Relaxed structures from a DFT study of B on Si's site next to interstitial Fe in Si (Fd-3m)

They can include metastable forms, forms that only their symmetry keeps from distorting, and reference structures, such as a clean host or a free molecule. Many lattices were held, and may come from another functional. Learned potentials proposed many of the starting structures, and made any amorphous part.

A supercell with the defect (1 B, 1 Fe and 215 Si atoms, net moment 3 μB), relaxed in HSE06:
217
Lattice="16.3327 0 0 0 0 16.3327 0 -16.3327 0" pbc="T T T"
Si 0.679 -15.656 0.681
Si 6.118 -15.656 0.674
Si 11.573 -15.654 0.68
Si 3.405 -12.931 0.683
Si 8.845 -12.933 0.682
Si 14.292 -12.934 0.68
Si 0.681 -10.213 0.676
Si 6.125 -10.209 0.681
Si 11.571 -10.207 0.682
Si 3.401 -7.485 0.683
Si 8.847 -7.486 0.681
Si 14.294 -7.48 0.674
Si 0.68 -4.763 0.68
Si 6.123 -4.763 0.683
Si 11.57 -4.767 0.683
Si 3.401 -2.042 0.68
Si 8.85 -2.042 0.677
Si 14.294 -2.041 0.681
Si 4.764 -14.294 2.043
Si 10.209 -14.293 2.042
Si 15.653 -14.294 2.042
Si 2.041 -11.57 2.042
Si 7.486 -11.57 2.042
Si 12.933 -11.57 2.042
Si 4.763 -8.847 2.042
Si 10.209 -8.847 2.042
Si 15.653 -8.845 2.043
Si 2.04 -6.122 2.044
Si 7.486 -6.124 2.042
Si 12.934 -6.125 2.043
Si 4.762 -3.401 2.044
Si 10.209 -3.402 2.042
Si 15.654 -3.402 2.044
Si 2.041 -0.682 2.044
Si 7.484 -0.681 2.044
Si 12.933 -0.681 2.043
Si 3.401 -15.654 3.407
Si 8.853 -15.656 3.409
Si 14.294 -15.656 3.407
Si 0.681 -12.933 3.405
Si 6.125 -12.932 3.403
Si 11.572 -12.934 3.405
Si 3.401 -10.207 3.404
Si 8.847 -10.209 3.403
Si 14.294 -10.215 3.409
Si 0.678 -7.477 3.412
Si 6.123 -7.485 3.404
Si 11.57 -7.486 3.403
Si 3.398 -4.76 3.409
Si 8.845 -4.763 3.404
Si 14.292 -4.762 3.406
Si 0.678 -2.04 3.409
Si 6.114 -2.039 3.413
Si 11.571 -2.043 3.405
Si 2.04 -14.293 4.767
Si 7.485 -14.294 4.763
Si 12.934 -14.294 4.768
Si 4.764 -11.568 4.763
Si 10.209 -11.57 4.762
Si 15.653 -11.583 4.777
Si 2.04 -8.844 4.766
Si 7.486 -8.847 4.764
Si 12.934 -8.845 4.763
Si 4.762 -6.123 4.765
Si 10.208 -6.125 4.763
Si 15.655 -6.105 4.782
Si 2.038 -3.399 4.774
Si 7.483 -3.401 4.766
Si 12.932 -3.402 4.766
Si 4.744 -0.683 4.784
Si 10.222 -0.681 4.777
Si 15.652 -0.68 4.774
Si 0.684 -15.652 6.136
Si 6.121 -15.654 6.127
Si 11.596 -15.659 6.147
Si 14.298 -12.958 6.147
Si 3.403 -12.931 6.124
Si 8.845 -12.931 6.122
Si 0.68 -10.209 6.126
Si 6.123 -10.207 6.127
Si 11.57 -10.206 6.122
Si 3.398 -7.48 6.129
Si 8.845 -7.485 6.127
Si 14.292 -7.483 6.127
Si 6.119 -4.76 6.129
Si 11.569 -4.765 6.124
Si 8.847 -2.042 6.127
Si 14.29 -2.046 6.135
Si 0.672 -4.73 6.159
Si 3.368 -2.034 6.159
Si 4.761 -14.293 7.487
Si 10.206 -14.301 7.477
Si 15.651 -14.328 7.526
Si 2.043 -11.569 7.484
Si 7.485 -11.57 7.487
Si 12.941 -11.565 7.476
Si 4.762 -8.844 7.487
Si 10.209 -8.846 7.487
Si 15.655 -8.844 7.486
Si 2.038 -6.113 7.489
Si 7.483 -6.122 7.487
Si 12.932 -6.122 7.487
Si 4.753 -3.399 7.489
Si 10.208 -3.404 7.484
Si 15.66 -3.347 7.541
Si 1.987 -0.69 7.541
Si 7.484 -0.682 7.487
Si 12.967 -0.68 7.526
Si 3.392 -15.652 8.844
Si 8.847 -15.656 8.848
Si 0.686 -12.938 8.841
Si 6.122 -12.933 8.847
Si 11.574 -12.934 8.817
Si 3.401 -10.209 8.847
Si 8.851 -10.213 8.847
Si 14.295 -10.208 8.848
Si 0.679 -7.479 8.849
Si 6.115 -7.477 8.85
Si 11.571 -7.484 8.846
Si 8.847 -4.763 8.848
Si 14.29 -4.754 8.843
Si 6.118 -2.04 8.849
Si 11.576 -2.048 8.841
Si 14.455 -15.818 8.938
Si 3.368 -4.73 8.855
Si 0.527 -1.89 9
Si 2.002 -14.327 10.209
Si 7.485 -14.294 10.207
Si 12.945 -14.304 10.165
Si 4.751 -11.583 10.207
Si 10.219 -11.58 10.209
Si 15.663 -11.574 10.197
Si 2.041 -8.844 10.206
Si 7.485 -8.845 10.207
Si 12.933 -8.845 10.207
Si 4.745 -6.105 10.205
Si 10.223 -6.111 10.207
Si 15.652 -6.114 10.208
Si 7.484 -3.402 10.206
Si 12.968 -3.362 10.208
Si 1.987 -3.347 10.2
Si 4.753 -0.68 10.208
Si 10.214 -0.691 10.198
B 15.669 -0.693 10.19
Si 0.589 -15.817 11.405
Si 14.457 -1.951 11.404
Fe 14.359 -15.728 11.503
Si 6.121 -15.656 11.566
Si 11.555 -15.655 11.567
Si 3.38 -12.958 11.563
Si 8.848 -12.934 11.568
Si 14.293 -12.916 11.567
Si 0.68 -10.208 11.565
Si 6.118 -10.215 11.566
Si 11.573 -10.209 11.567
Si 3.401 -7.483 11.568
Si 8.853 -7.48 11.566
Si 14.294 -7.482 11.566
Si 0.684 -4.755 11.57
Si 6.121 -4.762 11.568
Si 11.597 -4.741 11.562
Si 3.392 -2.046 11.57
Si 8.846 -2.041 11.566
Si 4.76 -14.294 12.926
Si 10.211 -14.287 12.934
Si 15.695 -14.304 12.916
Si 2.051 -11.565 12.919
Si 7.486 -11.57 12.927
Si 12.926 -11.572 12.934
Si 4.765 -8.845 12.926
Si 10.21 -8.846 12.927
Si 15.653 -8.845 12.927
Si 2.041 -6.122 12.928
Si 7.485 -6.125 12.926
Si 12.934 -6.12 12.926
Si 4.761 -3.402 12.928
Si 10.205 -3.412 12.919
Si 15.653 -3.362 12.892
Si 2.002 -0.68 12.893
Si 7.485 -0.681 12.927
Si 12.943 -0.724 12.917
Si 3.38 -15.659 14.264
Si 8.848 -15.654 14.288
Si 14.293 -15.655 14.305
Si 0.711 -12.934 14.287
Si 6.123 -12.934 14.288
Si 11.564 -12.926 14.296
Si 3.405 -10.206 14.29
Si 8.846 -10.207 14.289
Si 14.292 -10.21 14.287
Si 0.681 -7.484 14.289
Si 6.125 -7.486 14.29
Si 11.572 -7.484 14.288
Si 3.404 -4.765 14.291
Si 8.845 -4.767 14.291
Si 14.298 -4.741 14.264
Si 11.571 -2.072 14.289
Si 0.686 -2.048 14.284
Si 6.122 -2.043 14.289
Si 12.926 -14.287 15.649
Si 15.651 -11.58 15.641
Si 15.653 -6.111 15.637
Si 4.75 -0.681 15.638
Si 10.218 -0.679 15.642
Si 15.662 -0.691 15.647
Si 2.051 -14.302 15.655
Si 7.486 -14.293 15.651
Si 4.765 -11.57 15.651
Si 10.205 -11.566 15.655
Si 2.041 -8.846 15.651
Si 7.486 -8.847 15.651
Si 12.933 -8.846 15.65
Si 4.764 -6.125 15.652
Si 10.209 -6.126 15.651
Si 2.043 -3.404 15.652
Si 7.486 -3.402 15.651
Si 12.941 -3.412 15.655
